Relaxed structures from a DFT study of these cases:
- rock-salt MgO with 8 Sr for Mg in 16 formula units; one quasi-random cell, stress-free
- rock-salt SrO; stress-free

They can include metastable forms, forms that only their symmetry keeps from distorting, and reference structures, such as a clean host or a free molecule. Many lattices were held, and may come from another functional. Learned potentials proposed many of the starting structures, and made any amorphous part.

A crystal, started in the rock salt structure (8 Mg, 16 O and 8 Sr atoms), relaxed in PBEsol with the lattice free:
32
Lattice="4.7397 4.5462 4.8805 4.8675 4.6701 -5.1327 -4.8175 4.7475 -5.0047" pbc="T T T"
Sr 0.043 6.947 -7.432
Mg 3.003 7.049 -5.334
O 2.565 9.097 -5.3
Sr 0.003 9.322 -5.153
Sr 2.313 11.581 -5.137
Sr -0.018 4.653 -4.958
O -0.69 7.029 -4.969
O 4.677 11.433 -4.871
O 3.106 6.971 -3.379
Mg 5.056 7.125 -3.159
Mg -0.621 7.17 -2.962
O 7.083 7.146 -2.776
Sr 2.408 4.942 -2.681
Sr -2.336 4.658 -2.582
O 4.951 4.807 -2.611
Sr 2.469 8.999 -2.618
O -0.132 9.107 -2.603
O 5.018 9.091 -2.541
O 2.244 2.297 -2.398
O -0.013 5.335 -2.423
Mg 7.089 9.22 -2.435
Mg 2.218 2.751 -0.361
Mg 0.087 4.917 -0.383
O 7.229 9.326 -0.39
O 0.213 2.485 -0.324
O 2.204 4.802 -0.156
O 2.368 8.572 -0.14
Sr 0.033 9.108 -0.122
Mg 2.59 6.696 0.467
O 4.66 6.835 0.526
Mg 4.866 6.498 2.475
O 2.555 6.633 2.562

A crystal, started in the rock salt structure (8 Mg, 16 O and 8 Sr atoms), relaxed in r2SCAN+rVV10 with the lattice free:
32
Lattice="4.7289 4.5229 4.8706 4.8738 4.6592 -5.1514 -4.8213 4.7517 -5.0068" pbc="T T T"
Sr 0.052 6.944 -7.433
Mg 3.018 7.031 -5.359
O 2.562 9.061 -5.33
Sr 0.002 9.305 -5.17
Sr -0.013 4.65 -4.965
O -0.718 7.018 -4.974
O 4.657 11.395 -4.88
O 3.117 6.955 -3.413
Mg 5.057 7.103 -3.186
Mg -0.641 7.17 -2.98
O 7.084 7.134 -2.814
Sr 2.405 4.933 -2.694
Sr -2.334 4.654 -2.597
O 4.96 4.826 -2.627
Sr 2.464 8.978 -2.638
O -0.147 9.092 -2.618
O 5.024 9.058 -2.564
Mg 7.081 9.192 -2.463
O 2.233 2.296 -2.392
O -0.017 5.355 -2.418
Mg 2.204 2.752 -0.366
Mg 0.087 4.915 -0.393
O 7.224 9.308 -0.43
O 0.21 2.484 -0.333
O 2.192 4.791 -0.159
Sr 7.117 6.805 -0.164
O 2.358 8.522 -0.159
Sr 0.021 9.086 -0.134
Mg 2.597 6.666 0.466
O 4.649 6.813 0.53
Mg 4.855 6.464 2.468
O 2.554 6.601 2.547

A crystal, started in the rock salt structure (8 Mg, 16 O and 8 Sr atoms), relaxed in LDA with the lattice free:
32
Lattice="4.6699 4.5148 4.7584 4.8095 4.6246 -5.0054 -4.7488 4.7041 -4.8674" pbc="T T T"
Sr 0.056 6.895 -7.238
Mg 2.931 6.955 -5.199
O 2.564 9.019 -5.14
Sr 0.02 9.245 -4.999
Sr 0.012 4.617 -4.858
O -0.613 6.96 -4.823
O 4.62 11.352 -4.786
O 3.005 6.887 -3.259
Mg 4.954 7.022 -3.088
Mg -0.552 7.087 -2.834
Sr 2.356 4.856 -2.562
Sr 2.431 8.944 -2.562
O 4.949 9.017 -2.585
Sr -2.287 4.618 -2.523
O 4.892 4.82 -2.542
O -0.151 9.046 -2.531
Mg 7.022 9.147 -2.505
O 2.221 2.284 -2.306
O -0.004 5.246 -2.321
O 7.125 9.247 -0.427
O 0.191 2.462 -0.279
Mg 0.044 4.82 -0.259
Mg 2.203 2.696 -0.218
Sr 7.027 6.791 -0.174
O 2.338 8.523 -0.148
Sr 0.017 9.059 -0.11
O 2.183 4.743 -0.033
Mg 2.55 6.663 0.436
O 4.6 6.798 0.496
O 2.193 2.451 2.184
Mg 4.803 6.487 2.432
O 2.511 6.609 2.494
